Relaxed structures: Fd-3m YIr2(111) on P63/mmc Ru(0001)

1 cell of YIr2(111) on 4 of Ru(0001), with [1-10] along [11-20]; the film is strained by +1.6% and +1.6% in the plane and −1.1% along its normal. The learned potential PET-MAD placed the film on the substrate, for up to three pairs of terminations. DFT then relaxed up to 6 Å on each side of the interface, with the rest of the substrate held and the rest of the film rigid, and the same atoms of each slab alone.

The interface (12 Ir, 24 Ru and 6 Y atoms), relaxed in r2SCAN+rVV10:
42
Lattice="5.3983 0 0 -2.6992 4.6751 0 0 0 38.4" pbc="T T F"
Ru 0.001 1.557 6.894
Ru 2.7 1.557 6.894
Ru -1.349 3.895 6.894
Ru 1.35 3.895 6.894
Ru 1.35 0.779 8.946
Ru 4.049 0.779 8.946
Ru 0 3.117 8.946
Ru 2.699 3.117 8.946
Ru -0.001 1.557 11.098
Ru 2.699 1.557 11.098
Ru -1.35 3.895 11.098
Ru 1.349 3.895 11.098
Ru 1.338 0.784 13.213
Ru 4.04 0.773 13.23
Ru 0 3.125 13.23
Ru 2.682 3.125 13.234
Ru -0.03 1.574 15.34
Ru 2.721 1.573 15.34
Ru -1.352 3.868 15.34
Ru 1.346 3.897 15.39
Ru 1.343 0.781 17.293
Ru 4.04 0.87 17.492
Ru -0.084 3.077 17.492
Ru 2.774 3.072 17.496
Ir 1.353 3.894 19.495
Y 1.357 0.775 19.948
Ir 4.055 0.808 21.549
Ir -0.022 3.098 21.548
Ir 2.725 3.103 21.562
Y 1.361 0.772 23.149
Ir -1.337 2.332 23.726
Y 1.352 3.892 24.15
Ir 0.008 1.545 25.837
Ir 2.712 1.554 25.842
Ir -1.342 3.889 25.842
Y 1.358 3.886 27.432
Ir 1.362 0.772 28.018
Y -1.337 2.328 28.378
Ir 1.371 2.369 30.107
Ir 0.047 4.639 30.101
Ir 2.677 4.644 30.105
Y -1.324 2.322 31.494

The strained slab of Fd-3m YIr2(111) alone (12 Ir and 6 Y atoms), relaxed in r2SCAN+rVV10:
18
Lattice="5.3983 0 0 -2.6992 4.6751 0 0 0 25.6" pbc="T T F"
Ir 1.322 3.914 6.801
Y 1.375 0.764 7.22
Ir 4.07 0.791 8.849
Ir 0.003 3.093 8.849
Ir 2.693 3.12 8.881
Y 1.356 0.776 10.475
Ir 4.044 2.344 10.995
Y 1.346 3.897 11.483
Ir 0.001 1.551 13.141
Ir 2.705 1.56 13.146
Ir -1.349 3.895 13.146
Y 1.351 3.892 14.736
Ir 1.355 0.778 15.322
Y -1.344 2.334 15.682
Ir 1.364 2.375 17.411
Ir 0.04 4.645 17.405
Ir 2.67 4.649 17.409
Y -1.331 2.328 18.799

The interface (12 Ir, 24 Ru and 6 Y atoms), relaxed in r2SCAN+rVV10:
42
Lattice="5.3983 0 0 -2.6992 4.6751 0 0 0 38.4" pbc="T T F"
Ru 0.001 1.557 7.385
Ru 2.7 1.557 7.385
Ru -1.349 3.895 7.385
Ru 1.35 3.895 7.385
Ru 1.35 0.779 9.437
Ru 4.049 0.779 9.437
Ru 0 3.117 9.437
Ru 2.699 3.117 9.437
Ru -0.001 1.557 11.589
Ru 2.699 1.557 11.589
Ru -1.35 3.895 11.589
Ru 1.349 3.895 11.589
Ru 1.342 0.783 13.716
Ru 4.043 0.771 13.722
Ru 0.003 3.125 13.722
Ru 2.681 3.126 13.724
Ru -0.054 1.589 15.821
Ru 2.742 1.581 15.812
Ru -1.348 3.847 15.812
Ru 1.346 3.898 15.88
Ru 1.348 0.779 17.703
Ru 4.048 0.795 18.049
Ru -0.012 3.111 18.049
Ru 2.703 3.115 18.034
Y 1.358 0.783 20.201
Ir 1.36 3.896 20.307
Y -1.341 2.341 20.936
Ir 1.362 2.381 22.584
Ir 0.047 4.656 22.575
Ir 2.674 4.654 22.583
Y -1.334 2.336 24.24
Ir 1.367 0.776 24.664
Y 1.368 3.89 25.241
Ir 0.039 1.548 26.873
Ir 2.7 1.541 26.872
Ir -1.33 3.924 26.877
Y 1.369 3.893 28.506
Ir -1.333 2.339 28.941
Y 1.368 0.777 29.825
Ir 4.069 0.757 31.022
Ir 0.047 3.129 31.024
Ir 2.695 3.125 31.027

The strained slab of Fd-3m YIr2(111) alone (12 Ir and 6 Y atoms), relaxed in r2SCAN+rVV10:
18
Lattice="5.3983 0 0 -2.6992 4.6751 0 0 0 25.6" pbc="T T F"
Y 1.364 0.787 7.248
Ir 1.366 3.904 7.674
Y -1.329 2.342 8.402
Ir 0.031 4.673 9.847
Ir 1.371 2.368 9.851
Ir 2.697 4.666 9.852
Y -1.333 2.345 11.59
Ir 1.367 0.786 11.95
Y 1.368 3.901 12.538
Ir 0.039 1.558 14.17
Ir 2.7 1.551 14.169
Ir -1.33 3.935 14.174
Y 1.369 3.904 15.803
Ir -1.333 2.35 16.238
Y 1.368 0.788 17.122
Ir 4.069 0.768 18.319
Ir 0.047 3.14 18.32
Ir 2.695 3.136 18.324
